Relaxed point defects in YInSe3 (Pnma)

Each is one defect in a periodic cell, named by the atoms that it adds and removes. Nearby atoms may have rearranged, and its site needn't be the most stable one. Unless it was free, the lattice is the bulk crystal's, which may come from another functional.

One Se vacancy (In16Se47Y16, charge +2), relaxed in r2SCAN+rVV10:
79
Lattice="8.3241 -7.8245 0 8.3241 7.8245 0 0 0 14.6472" pbc="T T T"
Se 13.87 0.973 0.549
Se 5.343 -2.854 0.702
In 9.944 -2.911 0.714
Se 5.398 0.976 0.716
In 9.937 0.982 0.671
Se 5.341 4.803 0.703
In 9.944 4.88 0.712
In 1.623 0.98 0.829
Se 8.354 -4.864 1.694
Se 8.411 -0.962 1.741
Se 8.414 2.929 1.742
Se 8.353 6.83 1.697
Y 5.483 -4.871 2.881
Y 5.516 -0.958 2.906
Y 13.807 -0.99 2.883
Se 11.419 0.983 2.929
Y 5.518 2.916 2.907
Se 11.332 -2.951 3.011
Se 11.333 4.917 3.01
Se 3.008 0.983 3.06
Se 7.187 -2.944 4.315
Se 7.212 0.973 4.334
Se 15.508 0.975 4.294
Se 7.187 4.889 4.316
Y 9.636 -4.884 4.492
Y 1.308 -0.983 4.488
Y 9.686 -0.979 4.458
Y 9.682 2.935 4.457
Se 4.22 -0.971 5.581
Se 12.539 -0.99 5.554
Se 4.22 2.92 5.579
Se 12.54 2.942 5.553
In 5.737 -2.909 6.601
Se 9.596 -2.935 6.645
In 5.772 0.975 6.621
Se 9.618 0.982 6.626
In 14.055 0.976 6.566
In 5.735 4.859 6.602
Se 9.596 4.9 6.647
Se 1.257 0.98 6.667
Se 7.045 -4.857 7.957
Se 7.065 -0.988 8.022
In 10.898 -0.984 8.037
Se 15.368 -1.016 7.954
Se 7.066 2.935 8.024
In 10.896 2.949 8.034
In 10.875 -4.886 8.072
In 2.552 -0.976 8.073
Se 4.136 0.982 9.037
Se 4.084 -2.935 9.129
Se 12.41 -2.928 9.125
Se 12.42 0.985 9.074
Y 15.318 0.976 9.969
Y 7.001 -2.938 10.183
Y 6.999 0.978 10.18
Y 7.005 4.894 10.178
Se 9.466 -0.986 10.337
Se 9.465 2.95 10.336
Se 9.439 -4.994 10.403
Se 1.111 -0.865 10.405
Se 5.463 -5.005 11.638
Se 13.778 -0.887 11.632
Se 5.318 -1.008 11.674
Y 3.07 0.978 11.714
Se 5.32 2.952 11.674
Y 11.102 -2.969 11.774
Y 11.167 0.977 11.762
Y 11.091 4.928 11.773
Se 8.249 -2.953 12.902
Se 8.278 0.974 12.894
Se 8.245 4.902 12.904
Se 11.048 -4.986 13.88
Se 11.249 -0.999 13.915
Se 2.725 -0.873 13.877
Se 11.247 2.965 13.911
In 6.624 -4.721 14.01
In 14.939 -1.154 14.005
In 6.754 -0.947 13.976
In 6.755 2.898 13.979

One Se vacancy (In16Se47Y16, charge -2), loosely relaxed in r2SCAN+rVV10:
79
Lattice="8.3241 -7.8245 0 8.3241 7.8245 0 0 0 14.6472" pbc="T T T"
Se 5.453 -2.97 0.712
In 9.917 -2.934 0.686
Se 5.416 0.976 0.716
In 9.944 0.977 0.675
Se 5.451 4.91 0.714
In 9.929 4.883 0.696
In 1.605 0.974 0.765
Se 13.823 0.969 0.753
Se 8.388 -0.964 1.725
Se 8.394 2.917 1.729
Se 8.421 -4.882 1.812
Se 8.426 6.829 1.818
Y 5.583 -4.889 2.891
Y 5.519 -0.978 2.882
Y 13.905 -0.989 2.894
Y 5.506 2.927 2.881
Se 11.355 -2.897 2.968
Se 11.394 0.976 2.963
Se 11.366 4.853 2.972
Se 3.012 0.982 3.073
Se 7.169 -2.939 4.337
Se 7.166 4.87 4.332
Y 9.648 -0.916 4.419
Se 7.157 0.969 4.376
Y 9.654 2.859 4.418
Se 7.479 -6.856 4.53
Y 9.723 -4.765 4.539
Y 1.408 -1.108 4.542
Se 4.246 -0.996 5.477
Se 12.624 -0.956 5.523
Se 4.24 2.937 5.482
Se 12.625 2.891 5.52
Se 9.573 -2.699 6.5
Se 9.571 4.653 6.496
Se 9.647 0.975 6.629
In 14.114 0.973 6.633
In 5.68 -2.913 6.667
In 5.622 0.968 6.714
In 5.692 4.857 6.657
In 10.534 -5.168 7.827
In 2.127 -0.64 7.792
Se 7.11 -4.891 8.005
Se 7.065 -0.972 8.036
In 10.928 -0.998 8.034
Se 15.43 -0.988 8.006
Se 7.056 2.923 8.038
In 10.927 2.965 8.035
Se 12.345 -3.043 9.004
Se 4.022 -2.82 8.997
Se 4.098 0.967 9.132
Se 12.467 0.985 9.061
Y 6.945 -2.936 10.169
Y 6.921 0.977 10.186
Y 15.359 0.978 10.214
Y 6.954 4.894 10.177
Se 9.486 -0.966 10.322
Se 9.482 2.926 10.321
Se 9.407 -4.891 10.397
Se 1.077 -0.981 10.389
Se 5.311 -4.897 11.637
Se 13.634 -0.982 11.639
Y 11.144 -2.96 11.724
Se 5.288 -1.001 11.684
Y 2.794 0.978 11.734
Se 5.291 2.949 11.68
Y 11.142 4.909 11.72
Y 11.156 0.974 11.756
Se 8.267 -6.846 12.941
Se 8.268 -2.915 12.888
Se 8.252 0.975 12.876
Se 8.263 4.867 12.891
In 6.751 -4.878 13.936
Se 11.233 -0.972 13.923
In 15.072 -0.992 13.937
Se 11.233 2.938 13.919
Se 11.211 -4.891 13.964
Se 2.881 -0.974 13.961
In 6.736 -0.973 13.953
In 6.735 2.926 13.954

One Se vacancy (In16Se47Y16, charge -1, atomic moments summing to 0.7 μB), relaxed in r2SCAN+rVV10:
79
Lattice="8.3241 -7.8245 0 8.3241 7.8245 0 0 0 14.6472" pbc="T T T"
Se 5.444 -2.96 0.709
In 9.916 -2.919 0.68
In 1.589 0.976 0.74
Se 5.415 0.976 0.714
In 9.943 0.98 0.696
Se 13.808 0.974 0.746
Se 5.443 4.906 0.712
In 9.925 4.875 0.688
Se 8.39 -0.963 1.74
Se 8.39 2.921 1.736
Se 8.407 -4.871 1.784
Se 8.414 6.825 1.794
Y 5.578 -4.889 2.887
Y 5.506 -0.974 2.876
Y 13.896 -0.986 2.888
Y 5.489 2.924 2.879
Se 11.349 -2.901 2.968
Se 11.38 0.971 2.983
Se 11.358 4.852 2.97
Se 2.993 0.981 3.052
Se 7.164 -2.924 4.344
Se 7.151 4.857 4.333
Y 9.645 -0.938 4.448
Se 7.15 0.971 4.369
Y 9.651 2.874 4.438
Se 7.458 -6.856 4.511
Y 9.694 -4.78 4.464
Y 1.383 -1.1 4.478
Se 4.213 -0.992 5.493
Se 12.609 -0.967 5.535
Se 4.188 2.912 5.519
Se 12.614 2.901 5.529
Se 9.598 -2.817 6.541
Se 9.588 4.737 6.521
Se 9.632 0.973 6.635
In 14.105 0.973 6.637
In 5.68 -2.917 6.668
In 5.65 0.957 6.687
In 5.691 4.852 6.652
In 2.187 -0.632 7.834
In 10.67 -5.105 7.935
Se 7.134 -4.916 7.994
Se 7.07 -0.983 8.021
In 10.914 -0.992 8.034
Se 15.44 -0.979 7.995
Se 7.053 2.92 8.019
In 10.923 2.966 8.035
Se 12.367 -3.012 9.016
Se 4.02 -2.816 8.993
Se 4.13 0.961 9.127
Se 12.458 0.983 9.057
Y 6.946 -2.937 10.162
Y 6.955 0.976 10.191
Y 15.353 0.973 10.202
Y 6.972 4.887 10.174
Se 9.482 -0.97 10.32
Se 9.477 2.929 10.317
Se 9.433 -4.889 10.386
Se 1.101 -0.975 10.37
Se 5.306 -4.899 11.625
Se 13.635 -0.987 11.632
Se 5.295 -0.998 11.674
Se 5.296 2.943 11.673
Y 11.155 4.905 11.733
Y 11.157 -2.95 11.75
Y 2.813 0.97 11.767
Y 11.15 0.975 11.759
Se 8.257 -6.845 12.933
Se 8.263 -2.917 12.885
Se 8.252 0.973 12.887
Se 8.261 4.869 12.89
In 6.736 -4.876 13.927
Se 11.231 -0.966 13.927
In 15.063 -0.993 13.934
Se 11.229 2.934 13.92
Se 11.21 -4.889 13.966
Se 2.887 -0.976 13.96
In 6.732 -0.975 13.955
In 6.733 2.927 13.955

One Y vacancy (In16Se48Y15, charge -3), relaxed in r2SCAN+rVV10:
79
Lattice="8.3241 -7.8245 0 8.3241 7.8245 0 0 0 14.6472" pbc="T T T"
In 1.642 0.979 0.515
Se 5.473 -2.973 0.712
In 9.94 -2.976 0.727
Se 5.465 0.977 0.654
In 9.939 0.981 0.682
Se 5.476 4.924 0.716
In 9.939 4.941 0.729
Se 13.723 0.974 0.767
Se 8.411 -0.989 1.749
Se 8.405 -4.937 1.783
Se 8.413 2.955 1.751
Se 8.405 6.901 1.788
Y 5.514 -0.971 2.84
Y 5.517 2.932 2.841
Y 5.528 -4.895 2.879
Y 13.854 -0.97 2.881
Se 3.039 0.983 2.931
Se 11.357 -2.884 3.018
Se 11.314 0.985 3.019
Se 11.358 4.851 3.02
Se 7.188 -2.937 4.327
Se 7.189 4.884 4.332
Y 9.709 -4.893 4.423
Y 1.387 -0.976 4.424
Se 7.166 0.973 4.358
Se 15.493 0.975 4.355
Y 9.641 -0.975 4.462
Y 9.64 2.93 4.465
Se 4.236 -0.997 5.477
Se 4.234 2.952 5.476
Se 12.526 -0.978 5.568
Se 12.526 2.934 5.567
Se 9.608 -2.953 6.608
In 5.725 -2.914 6.621
Se 1.297 0.982 6.587
Se 9.593 0.982 6.636
In 14.041 0.979 6.624
In 5.72 4.87 6.626
Se 9.612 4.921 6.612
In 5.609 0.979 6.677
Se 7.015 -4.903 7.988
Se 7.053 -0.997 8.02
Se 15.337 -0.969 7.99
Se 7.058 2.947 8.016
In 10.796 -4.909 8.138
In 2.471 -0.955 8.146
In 10.874 -0.991 8.052
In 10.878 2.952 8.052
Se 4.124 0.981 8.956
Se 12.399 -2.951 9.067
Se 4.077 -2.911 9.072
Se 12.414 0.981 9.076
Y 7.047 -2.944 10.196
Y 6.93 0.983 10.23
Y 15.35 0.983 10.204
Y 7.055 4.897 10.197
Se 9.35 -4.848 10.341
Se 9.471 -0.965 10.34
Se 9.477 2.933 10.34
Se 9.349 6.815 10.349
Se 5.307 -4.898 11.636
Se 5.373 -1.037 11.608
Se 13.637 -0.983 11.634
Se 5.371 2.987 11.608
Y 11.123 -3.069 11.794
Y 11.181 0.976 11.789
Y 11.128 5.023 11.798
Se 8.229 -6.851 12.937
Se 8.286 -2.957 12.922
Se 8.286 0.974 12.898
Se 8.289 4.904 12.928
In 6.725 -4.922 13.939
In 6.729 -0.996 13.88
Se 11.219 -0.964 13.915
In 15.05 -0.954 13.94
In 6.727 2.944 13.878
Se 11.217 2.923 13.914
Se 11.257 -4.796 14.04
Se 2.936 -1.066 14.043

One In vacancy (In15Se48Y16, charge -3), loosely relaxed in r2SCAN+rVV10:
79
Lattice="8.3241 -7.8245 0 8.3241 7.8245 0 0 0 14.6472" pbc="T T T"
Se 5.378 0.973 0.641
In 9.866 -3.056 0.724
Se 5.432 -2.942 0.7
In 9.903 0.982 0.713
Se 13.712 0.974 0.697
Se 5.432 4.889 0.702
In 9.868 5.013 0.72
Se 8.371 -0.996 1.741
Se 8.373 2.957 1.743
Se 8.395 6.95 1.749
Se 8.394 -4.99 1.754
Y 5.611 -4.871 2.834
Y 13.944 -0.998 2.832
Y 5.439 -0.942 2.856
Y 5.439 2.897 2.856
Se 11.343 -2.915 2.994
Se 3.099 0.982 3.008
Se 11.316 0.984 3.004
Se 11.343 4.878 2.994
Se 7.179 -2.9 4.339
Se 7.178 0.97 4.322
Se 7.181 4.84 4.338
Y 9.728 -4.948 4.353
Y 9.651 -0.985 4.43
Y 1.403 -0.925 4.351
Se 15.524 0.969 4.355
Y 9.651 2.937 4.43
Se 12.558 -0.976 5.54
Se 12.556 2.925 5.544
Se 4.236 -1.001 5.588
Se 4.235 2.951 5.59
In 5.755 -2.945 6.623
Se 9.609 -2.941 6.6
Se 1.273 0.985 6.612
In 5.736 0.974 6.629
Se 9.606 0.982 6.607
In 14.061 0.975 6.622
In 5.755 4.898 6.622
Se 9.612 4.907 6.598
Se 7.031 -4.895 8.034
In 10.881 -4.898 8.034
In 2.556 -0.961 8.032
Se 7.056 -0.978 8.029
In 10.893 -0.982 8.018
Se 15.366 -0.979 8.026
Se 7.049 2.926 8.032
In 10.889 2.946 8.022
Se 4.091 -2.932 9.082
Se 12.419 -2.927 9.081
Se 4.075 0.983 9.108
Se 12.409 0.984 9.095
Y 6.975 -2.929 10.214
Y 7.016 0.973 10.198
Y 15.294 0.974 10.235
Y 6.976 4.903 10.218
Se 9.442 -4.863 10.304
Se 1.127 -0.987 10.307
Se 9.471 -0.955 10.318
Se 9.461 2.928 10.317
Se 5.318 -0.958 11.627
Se 5.328 2.904 11.622
Se 5.32 -4.887 11.707
Se 13.635 -0.99 11.709
Y 11.167 -2.924 11.803
Y 11.167 0.986 11.843
Y 11.175 4.876 11.804
Y 2.728 0.985 11.936
Se 8.258 -6.849 12.821
Se 8.241 -2.915 12.87
Se 8.251 0.976 12.891
Se 8.239 4.869 12.87
Se 11.19 -4.768 13.848
Se 2.86 -1.087 13.844
In 6.708 -0.987 13.935
In 6.707 2.939 13.934
In 6.874 -4.934 14.034
Se 11.17 -0.963 13.956
In 15.192 -0.937 14.029
Se 11.178 2.93 13.964

One In vacancy (In15Se48Y16, charge -2, atomic moments summing to 0.7 μB), loosely relaxed in r2SCAN+rVV10:
79
Lattice="8.3241 -7.8245 0 8.3241 7.8245 0 0 0 14.6472" pbc="T T T"
Se 5.378 0.971 0.641
In 9.856 -3.035 0.74
Se 5.432 -2.928 0.687
In 9.91 0.98 0.711
Se 13.702 0.977 0.691
Se 5.425 4.873 0.685
In 9.856 4.998 0.744
Se 8.384 -4.981 1.747
Se 8.349 -0.981 1.731
Se 8.351 2.941 1.732
Se 8.389 6.95 1.747
Y 5.595 -4.88 2.843
Y 13.924 -0.99 2.839
Y 5.428 -0.941 2.876
Y 5.431 2.9 2.873
Se 11.344 -2.912 2.998
Se 3.104 0.981 3.011
Se 11.311 0.982 3.006
Se 11.347 4.877 2.998
Se 7.173 -2.904 4.334
Se 7.175 0.973 4.324
Se 7.178 4.848 4.333
Y 9.709 -4.939 4.367
Y 9.645 -0.983 4.437
Y 1.385 -0.933 4.366
Se 15.521 0.971 4.352
Y 9.647 2.934 4.436
Se 12.56 -0.977 5.544
Se 12.557 2.925 5.545
Se 4.226 -0.998 5.593
Se 4.228 2.949 5.59
In 5.753 -2.946 6.622
Se 9.602 -2.94 6.601
Se 1.272 0.979 6.615
In 5.736 0.976 6.625
Se 9.599 0.981 6.613
In 14.061 0.977 6.628
In 5.754 4.897 6.621
Se 9.606 4.902 6.601
Se 7.043 -4.893 8.03
In 10.885 -4.893 8.028
In 2.559 -0.966 8.032
Se 7.049 -0.974 8.032
In 10.886 -0.981 8.021
Se 15.365 -0.976 8.035
Se 7.051 2.93 8.029
In 10.888 2.944 8.023
Se 4.098 -2.933 9.074
Se 12.424 -2.921 9.075
Se 4.08 0.985 9.099
Se 12.41 0.981 9.091
Y 6.983 -2.941 10.208
Y 7.009 0.984 10.191
Y 15.314 0.987 10.234
Y 6.983 4.894 10.213
Se 9.464 -4.863 10.308
Se 1.131 -0.989 10.308
Se 9.46 -0.955 10.319
Se 9.466 2.921 10.322
Se 5.309 -0.963 11.633
Se 5.305 2.91 11.636
Se 5.323 -4.894 11.705
Se 13.659 -0.984 11.702
Y 11.181 -2.9 11.787
Y 11.176 0.974 11.839
Y 11.186 4.867 11.782
Y 2.764 0.979 11.889
Se 8.3 -6.853 12.838
Se 8.255 -2.936 12.875
Se 8.253 0.979 12.882
Se 8.256 4.886 12.877
Se 11.176 -4.777 13.857
Se 2.855 -1.085 13.861
In 6.733 -0.988 13.922
In 6.729 2.941 13.924
In 6.869 -4.95 14.021
Se 11.181 -0.968 13.965
In 15.192 -0.927 14.027
Se 11.177 2.938 13.965

One interstitial Se atom (In16Se49Y16, charge -2), loosely relaxed in r2SCAN+rVV10:
81
Lattice="8.3241 -7.8245 0 8.3241 7.8245 0 0 0 14.6472" pbc="T T T"
Se 12.659 -1.979 0.129
Se 5.447 -2.891 0.728
In 1.551 0.98 0.703
Se 13.765 1.17 0.702
In 9.853 4.89 0.692
Se 5.464 0.9 0.79
In 10.005 1.062 0.805
In 10.025 -2.991 0.857
Se 6.011 4.435 1.179
Se 8.329 6.859 1.73
Se 8.384 -4.876 1.823
Se 8.478 -0.973 1.82
Se 8.474 2.868 1.887
Y 13.781 -1.011 2.816
Y 5.523 -4.865 2.874
Y 5.522 -1.035 2.888
Se 11.445 0.937 3.033
Se 2.977 0.951 3.024
Se 11.332 4.911 2.981
Y 5.398 2.72 3.148
Se 11.408 -3.022 3.192
Se 15.519 0.944 4.313
Se 7.216 -2.955 4.366
Y 1.285 -0.992 4.448
Se 7.192 0.881 4.419
Se 7.173 4.844 4.392
Y 9.631 -4.912 4.502
Y 9.693 -1.008 4.481
Y 9.703 2.931 4.486
Se 12.55 2.959 5.525
Se 4.191 -0.985 5.562
Se 12.549 -0.975 5.551
Se 4.156 2.893 5.709
In 5.739 -2.916 6.628
Se 1.256 0.976 6.646
Se 9.609 0.999 6.637
In 14.086 0.996 6.585
In 5.741 4.902 6.644
Se 9.587 4.91 6.632
Se 9.595 -2.912 6.665
In 5.722 0.946 6.689
Se 7.064 -4.865 8.021
In 2.573 -0.972 8.038
Se 7.056 -0.98 8.048
In 10.912 -0.964 8.027
Se 15.372 -0.973 8.019
Se 7.036 2.932 8.045
In 10.916 2.988 7.997
In 10.884 -4.887 8.076
Se 12.471 1.044 8.982
Se 4.122 -2.899 9.109
Se 12.425 -2.918 9.109
Se 4.093 0.972 9.139
Y 7.015 -2.898 10.216
Y 6.969 1 10.19
Y 15.327 1.029 10.16
Y 6.982 4.942 10.184
Se 9.457 -4.83 10.345
Se 1.11 -0.931 10.31
Se 9.481 -0.906 10.289
Se 9.446 3.051 10.273
Se 13.576 -0.885 11.478
Se 5.335 -4.844 11.645
Y 11.21 1.183 11.578
Se 5.215 2.983 11.609
Se 5.318 -0.961 11.694
Y 11.174 -2.885 11.811
Y 2.818 0.975 11.788
Y 11.133 4.972 11.786
Se 8.273 -6.798 12.843
Se 8.219 1.04 12.816
Se 8.309 -2.89 12.896
Se 8.141 4.926 12.878
Se 10.873 -0.592 13.59
In 14.962 -0.834 13.786
In 6.63 2.835 13.822
Se 11.238 -4.981 13.933
Se 2.865 -0.966 13.939
Se 11.179 3.048 13.875
In 6.778 -4.812 13.957
In 6.793 -0.954 13.99

One interstitial Se atom (In16Se49Y16, charge -1, atomic moments summing to 0.7 μB), loosely relaxed in r2SCAN+rVV10:
81
Lattice="8.3241 -7.8245 0 8.3241 7.8245 0 0 0 14.6472" pbc="T T T"
Se 12.671 -1.979 0.125
Se 5.445 -2.898 0.724
In 1.562 0.972 0.71
Se 13.755 1.158 0.679
In 9.856 4.891 0.692
Se 5.469 0.899 0.791
In 10.024 1.068 0.807
In 10.001 -3.015 0.854
Se 6.019 4.431 1.175
Se 8.333 6.857 1.718
Se 8.384 -4.897 1.817
Se 8.5 -0.984 1.788
Se 8.486 2.863 1.879
Y 13.786 -1.021 2.814
Y 5.523 -4.875 2.868
Y 5.516 -1.045 2.886
Se 2.978 0.942 3.03
Se 11.449 0.929 3.036
Se 11.331 4.907 2.984
Y 5.402 2.712 3.145
Se 11.393 -3.032 3.165
Se 15.508 0.935 4.313
Se 7.214 -2.961 4.357
Se 7.194 0.868 4.406
Se 7.175 4.84 4.39
Y 9.629 -4.923 4.507
Y 1.288 -0.994 4.454
Y 9.695 -1.009 4.487
Y 9.707 2.928 4.489
Se 12.561 2.954 5.539
Se 4.202 -0.99 5.574
Se 12.557 -0.985 5.561
Se 4.172 2.897 5.713
In 5.748 -2.917 6.628
Se 9.606 0.998 6.635
In 14.088 0.992 6.589
In 5.752 4.901 6.647
Se 9.589 4.906 6.638
Se 9.595 -2.918 6.659
In 5.731 0.946 6.685
Se 1.252 0.972 6.652
Se 7.067 -4.86 8.017
In 2.569 -0.97 8.038
Se 7.058 -0.975 8.043
In 10.904 -0.96 8.023
Se 15.376 -0.966 8.016
Se 7.041 2.933 8.044
In 10.91 2.987 8
In 10.881 -4.882 8.072
Se 12.459 1.045 8.977
Se 4.113 -2.897 9.099
Se 12.42 -2.908 9.098
Se 4.083 0.979 9.128
Y 7.011 -2.894 10.211
Y 6.966 1.001 10.19
Y 15.329 1.038 10.153
Y 6.975 4.946 10.179
Se 9.466 -4.819 10.347
Se 1.114 -0.923 10.317
Se 9.482 -0.903 10.292
Se 9.445 3.059 10.284
Se 13.586 -0.869 11.484
Se 5.332 -4.837 11.636
Y 11.209 1.187 11.582
Se 5.21 2.99 11.611
Se 5.315 -0.956 11.691
Y 11.175 -2.872 11.811
Y 2.811 0.991 11.796
Y 11.133 4.979 11.787
Se 8.212 1.043 12.828
Se 8.27 -6.781 12.85
Se 8.304 -2.892 12.911
Se 8.118 4.938 12.904
Se 10.868 -0.595 13.6
In 14.967 -0.816 13.784
In 6.621 2.832 13.823
In 6.761 -4.811 13.95
Se 2.867 -0.958 13.944
Se 11.176 3.05 13.877
Se 11.239 -4.954 13.971
In 6.785 -0.955 13.989

One interstitial Y atom (In16Se48Y17, charge +3), loosely relaxed in r2SCAN+rVV10:
81
Lattice="8.3241 -7.8245 0 8.3241 7.8245 0 0 0 14.6472" pbc="T T T"
In 11.999 -2.932 0.427
Y 8.805 -2.931 0.603
Se 13.702 0.818 0.699
Se 5.379 1.131 0.7
Se 5.814 -2.938 0.754
In 9.976 4.892 0.785
In 1.679 0.849 0.869
In 10.005 1.111 0.873
Se 6.048 4.888 0.991
Se 8.311 -5.208 1.94
Se 8.305 -0.654 1.935
Se 8.451 2.975 1.873
Se 8.451 6.813 1.873
Y 5.495 -4.932 2.964
Se 3.146 -2.929 3.005
Se 11.286 -2.93 2.953
Y 5.497 -0.932 2.963
Y 13.873 -0.937 3.086
Se 3.101 0.998 3.09
Se 11.423 0.962 3.094
Y 5.544 2.895 3.082
Se 7.178 -2.938 4.331
Se 7.193 4.884 4.442
Y 9.607 -4.929 4.519
Y 1.394 -1.003 4.534
Y 9.601 -0.944 4.516
Se 7.15 0.993 4.472
Se 15.476 0.958 4.474
Y 9.714 2.953 4.536
Se 4.207 -0.975 5.614
Se 12.484 -1.018 5.638
Se 12.528 2.922 5.613
Se 4.158 2.965 5.634
In 5.728 -2.94 6.611
Se 9.556 -2.935 6.634
In 14.005 0.942 6.694
Se 1.246 0.955 6.679
In 5.681 1.006 6.693
Se 9.57 0.999 6.678
In 5.73 4.884 6.689
Se 9.587 4.892 6.686
Se 7.027 -4.913 8.003
In 10.864 -4.885 8.026
Se 7.025 -0.967 8.001
In 10.863 -0.988 8.026
In 2.543 -0.971 8.077
Se 15.357 -1.006 8.085
Se 7.033 2.945 8.083
In 10.868 2.924 8.075
Se 4.061 -2.937 9.084
Se 12.401 -2.935 9.087
Se 12.41 0.947 9.08
Se 4.087 1.006 9.079
Y 6.881 -2.941 10.051
Y 6.959 0.994 10.187
Y 15.28 0.955 10.185
Y 6.934 4.884 10.239
Se 9.418 -4.941 10.286
Se 9.418 -0.93 10.285
Se 1.117 -0.973 10.373
Se 9.441 2.927 10.371
Se 5.165 -0.972 11.544
Se 13.49 2.908 11.548
Y 10.985 -2.939 11.604
Se 13.555 -0.999 11.732
Y 2.848 0.96 11.73
Y 11.174 0.983 11.733
Se 5.229 2.937 11.729
Y 11.086 4.884 11.774
Se 8.012 -2.942 12.662
Se 8.286 -6.771 12.884
Se 8.284 0.89 12.882
Se 8.264 4.883 12.938
In 6.46 -5.045 13.797
In 6.455 -0.832 13.794
Se 10.767 -4.812 13.897
Se 10.763 -1.053 13.899
In 15.174 -0.875 13.872
In 6.846 2.821 13.87
Se 2.926 -0.971 13.992
Se 11.251 2.929 13.994

One interstitial In atom (In17Se48Y16, charge +3), relaxed in r2SCAN+rVV10:
81
Lattice="8.3241 -7.8245 0 8.3241 7.8245 0 0 0 14.6472" pbc="T T T"
In 3.332 -2.932 0.578
In 9.914 -2.931 0.738
Se 5.375 0.892 0.701
Se 13.703 1.056 0.702
Se 5.593 4.889 0.715
In 9.987 0.882 0.785
In 1.664 1.083 0.79
In 8.375 4.896 0.809
Se 5.82 -2.937 0.885
Se 8.402 -4.878 1.807
Se 8.4 -0.979 1.805
Se 8.337 2.678 1.969
Se 8.334 7.113 1.971
Y 5.534 -4.923 3.039
Se 11.387 -2.928 2.993
Y 5.538 -0.94 3.041
Y 13.762 -0.939 2.955
Y 5.432 2.904 2.954
Se 3.053 0.964 3.059
Se 11.378 1.007 3.055
Se 11.398 4.9 3.118
Se 7.146 4.886 4.328
Se 7.185 -2.938 4.393
Se 7.149 0.968 4.421
Se 15.473 0.988 4.424
Y 9.67 -4.872 4.502
Y 9.673 -0.994 4.498
Y 1.302 -0.95 4.569
Y 9.629 2.909 4.568
Se 4.175 -0.988 5.636
Se 12.502 -0.971 5.599
Se 4.177 2.924 5.6
Se 12.497 2.94 5.632
In 5.701 4.887 6.602
In 5.726 -2.938 6.662
Se 9.569 -2.929 6.658
Se 1.233 0.999 6.676
In 5.688 0.967 6.677
Se 9.556 0.961 6.673
In 14.01 0.986 6.677
Se 9.547 4.893 6.661
Se 7.028 -4.881 8.044
In 2.532 -0.982 8.049
Se 7.025 -0.996 8.049
Se 15.34 -0.98 7.996
Se 7.017 2.926 7.998
In 10.857 2.94 8.046
In 10.858 -4.885 8.053
In 10.856 -0.979 8.054
Se 4.069 -2.933 9.083
Se 12.384 -2.932 9.066
Se 4.075 0.961 9.061
Se 12.399 0.997 9.059
Y 6.911 4.888 10.081
Y 6.939 -2.937 10.21
Y 6.962 0.956 10.17
Y 15.289 1.001 10.169
Se 9.423 -4.898 10.342
Se 1.074 -0.96 10.308
Se 9.421 -0.969 10.342
Se 9.401 2.918 10.307
Se 13.503 -0.989 11.51
Se 5.176 2.93 11.513
Se 5.234 -4.894 11.676
Se 5.235 -0.992 11.684
Y 11.173 0.949 11.701
Y 2.854 0.991 11.704
Y 11.031 4.888 11.654
Y 11.05 -2.937 11.752
Se 8.262 -6.9 12.879
Se 8.227 -2.941 12.925
Se 8.261 1.022 12.881
Se 8.126 4.88 12.858
In 14.783 -0.833 13.747
Se 2.531 -0.96 13.848
In 6.458 2.782 13.751
Se 10.876 2.914 13.843
In 6.772 -4.985 13.864
Se 11.22 -4.879 13.948
Se 11.22 -0.986 13.947
In 6.779 -0.892 13.869

One interstitial In atom (In17Se48Y16, charge +1), loosely relaxed in r2SCAN+rVV10:
81
Lattice="8.3241 -7.8245 0 8.3241 7.8245 0 0 0 14.6472" pbc="T T T"
Se 5.382 -2.906 0.733
Se 5.386 0.941 0.737
In 9.89 -2.99 0.792
In 9.903 1.037 0.794
In 1.721 1.093 0.912
Se 13.765 1.162 0.923
Se 5.442 4.699 0.918
In 10.038 4.781 0.911
Se 8.399 -0.972 1.748
Se 8.359 -4.885 1.819
Se 8.36 2.932 1.819
Se 8.418 6.845 1.877
Y 5.525 -0.98 2.898
Y 5.457 -4.823 3.004
Y 13.878 -0.978 2.984
Y 5.457 2.881 3.006
Se 11.316 -2.908 3.057
Se 3.063 0.979 3.135
Se 11.323 0.97 3.059
Se 11.377 4.908 3.138
Se 7.187 -2.915 4.362
Se 7.178 0.952 4.365
Se 15.521 0.999 4.383
Se 7.201 4.862 4.386
Y 9.639 -4.869 4.522
Y 9.623 -0.973 4.49
Y 9.636 2.903 4.525
Y 1.33 -0.973 4.576
Se 4.227 -0.98 5.607
Se 12.539 -0.981 5.587
Se 4.208 2.935 5.626
Se 12.536 2.93 5.621
Se 9.58 -2.903 6.639
Se 9.575 0.96 6.642
In 14.07 0.966 6.637
In 5.745 4.9 6.64
In 5.748 -2.922 6.657
Se 1.268 0.982 6.684
In 5.747 0.963 6.664
Se 9.604 4.897 6.683
Se 7.049 -4.871 8.02
In 10.924 -4.887 7.988
In 10.89 -0.977 8.035
Se 15.409 -0.979 7.978
Se 7.055 2.91 8.017
In 10.926 2.936 7.988
In 2.592 -0.971 8.077
Se 7.051 -0.984 8.066
Se 12.433 -2.958 9.033
Se 12.429 1.005 9.034
Se 4.12 -2.927 9.099
Se 4.123 0.983 9.098
Y 15.273 0.993 10.121
Y 6.949 4.876 10.121
Se 9.487 -4.842 10.227
Y 6.951 -2.923 10.225
Y 6.957 0.971 10.222
Se 9.487 2.897 10.229
Se 1.139 -0.969 10.335
Se 9.437 -0.971 10.323
Se 13.45 -0.981 11.363
Se 5.243 -4.911 11.661
Y 11.101 -2.959 11.678
Se 5.228 -0.98 11.726
Y 2.837 1.035 11.732
Y 11.103 1.003 11.679
Se 5.253 2.944 11.665
Y 11.152 4.834 11.731
Se 8.315 -6.538 12.645
Se 8.31 4.584 12.646
Se 8.234 -2.927 12.924
Se 8.239 0.967 12.923
In 8.037 6.851 13.796
Se 2.586 -0.971 13.947
Se 11.094 -0.975 13.874
In 6.662 -4.859 13.966
Se 11.208 -4.856 13.976
In 6.716 -0.978 13.979
In 13.692 -0.98 14.002
In 6.673 2.902 13.969
Se 11.209 2.915 13.982
